Relaxed structures from a DFT study of the aqueous cleavage of the Al-N bond of Al(OH)2(H2O)-NHAl(OH)2(H2O) (a cluster model of AlN) by H2O2 (keeping its O-O bond); 3 further explicit waters

They can include metastable forms and fragments. Learned potentials proposed many of the starting structures.

The reactants' complex (2 Al, 17 H, 1 N and 11 O atoms, singlet), relaxed in B3LYP-D4 in a continuum of water:
31
pbc="F F F"
O -1.813 1.598 1.193
Al -1.797 0.591 -0.254
O -3.463 0.246 -0.665
O -0.862 1.238 -1.615
N -0.833 -1.012 0.168
Al 0.781 -1.047 1.171
O 1.786 -2.239 0.393
O 0.456 -1.115 2.887
O 1.619 0.571 1.073
O -0.014 1.336 3.869
O 0.217 2.118 2.677
O 2.206 -1.286 -2.206
O -0.293 -0.837 -3.339
O 1.827 1.318 -1.342
H -2.574 2.176 1.337
H -3.646 -0.147 -1.528
H -1.229 1.999 -2.086
H -0.554 -0.079 -2.759
H -1.493 -1.631 0.654
H 2.646 -2.448 0.783
H -0.124 -1.804 3.239
H 1.206 1.271 1.663
H 1.759 0.955 0.121
H 0.154 0.397 3.561
H -0.656 -1.484 -0.728
H 2.073 -1.696 -1.319
H 1.311 -1.27 -2.619
H -0.629 1.969 2.125
H -0.993 -1.496 -3.221
H 0.849 1.368 -1.511
H 2.084 0.441 -1.723

The products' complex (2 Al, 17 H, 1 N and 11 O atoms, singlet), relaxed in B3LYP-D4 in a continuum of water:
31
pbc="F F F"
O 1.422 -1.387 2.829
Al 0.894 -0.006 1.911
O 1.306 1.584 2.454
O 1.42 -0.212 0.179
N -1.021 -0.214 1.845
Al -1.302 0.086 -1.995
O -2.608 -0.461 -3.016
O -0.14 1.048 -2.908
O -1.815 1.02 -0.584
O -0.284 -1.293 -1.381
O -1.135 -2.226 -0.652
O 1.845 1.851 -1.347
O -0.094 3.02 0.355
O 0.484 -3.396 1.174
H 2.359 -1.491 3.043
H 0.888 2.265 1.888
H 1.693 0.606 -0.353
H -1.415 0.255 0.999
H -1.481 0.191 2.666
H -3.32 -0.981 -2.62
H 0.139 0.718 -3.774
H -0.736 2.334 0.053
H -2.714 1.376 -0.598
H 0.776 -0.724 -0.438
H -1.313 -1.195 1.795
H 2.687 1.978 -1.809
H 1.168 1.588 -2.039
H -0.501 -2.626 0.006
H 0.675 2.866 -0.227
H 1.238 -3.825 0.741
H 0.886 -2.749 1.806

An intermediate (2 Al, 17 H, 1 N and 11 O atoms, singlet), relaxed in B3LYP-D4 in a continuum of water:
31
pbc="F F F"
O 1.353 -2.613 0.677
Al 0.335 -1.951 -0.612
O -1.327 -1.705 -0.083
O 0.324 -2.84 -2.122
N 1.247 -0.315 -1.039
Al 0.553 1.438 -0.669
O -0.749 1.745 0.514
O 1.456 2.767 -1.377
O -0.687 1.399 -2.149
O 1.749 1.406 1.035
O 1.335 2.449 1.94
O 1.386 -0.637 2.498
O -2.621 -0.282 -1.881
O -1.312 -0.164 2.302
H 1.079 -3.452 1.075
H -1.446 -1.291 0.794
H -0.256 -3.609 -2.196
H -2.207 -0.85 -1.159
H 1.396 -0.338 -2.054
H -1.557 2.162 0.188
H 2.252 3.053 -0.911
H -0.33 1.337 -3.049
H -1.482 0.761 -2.088
H 1.655 0.548 1.619
H 2.192 -0.394 -0.647
H 1.445 -1.424 1.889
H 0.416 -0.52 2.631
H 0.367 2.481 1.721
H -3.408 0.121 -1.483
H -1.984 0.105 2.945
H -1.175 0.613 1.691

An intermediate (2 Al, 17 H, 1 N and 11 O atoms, singlet), relaxed in B3LYP-D4 in a continuum of water:
31
pbc="F F F"
O -2.478 -0.175 -1.351
Al -2.35 -0.689 0.342
O -1.541 -2.235 0.547
O -3.825 -0.611 1.279
N -1.236 0.724 1.01
Al 0.504 0.975 0.215
O 1.301 2.534 0.455
O -0.436 1.424 -1.457
O 1.286 0.13 1.78
O 1.831 0.267 -2.109
O 1.588 -0.169 -0.739
O 0.58 -2.635 -1.205
O 3.445 2.26 -1.233
O 0.153 -2.045 2.59
H -2.638 -0.828 -2.044
H -0.853 -2.447 -0.124
H -4.495 -1.294 1.149
H 0.203 1.18 -2.163
H -1.758 1.598 0.874
H 0.842 3.307 0.097
H -1.248 0.829 -1.584
H 0.967 -1.734 -1.047
H 2.246 -0.016 1.749
H -1.154 0.63 2.027
H 0.868 -0.729 2.14
H 0.317 -2.634 -2.138
H -0.542 -2.172 1.877
H 2.727 2.475 -0.582
H 3.511 3.037 -1.808
H -0.338 -1.927 3.417
H 2.52 0.972 -1.966

A reactant or product on its own (8 H and 5 O atoms, singlet), relaxed in B3LYP-D4 in a continuum of water:
13
pbc="F F F"
O -1.594 -0.965 0.736
O 1.551 0.873 -0.922
O 0.435 0.726 1.626
O -0.557 -1.532 -1.687
O -0.51 -0.215 -2.277
H -2.426 -0.469 0.693
H 0.981 0.329 2.324
H 2.357 0.335 -0.947
H 1.239 0.827 0.011
H 0.17 1.591 1.979
H -0.937 -0.331 1.106
H -0.996 -1.359 -0.807
H 0.288 0.191 -1.835

A reactant or product on its own (1 Al, 5 H and 5 O atoms, singlet), relaxed in B3LYP-D4 in a continuum of water:
11
pbc="F F F"
O 1.513 1.582 0.469
O 1.502 0.439 -0.443
Al -0.143 -0.239 -0.388
O -1.473 0.854 -0.57
O -0.265 -0.866 1.38
O -0.221 -1.663 -1.37
H 1.539 2.336 -0.146
H -1.444 1.706 -0.114
H -1.125 -1.126 1.756
H -0.294 -1.567 -2.329
H 0.413 -1.455 1.756
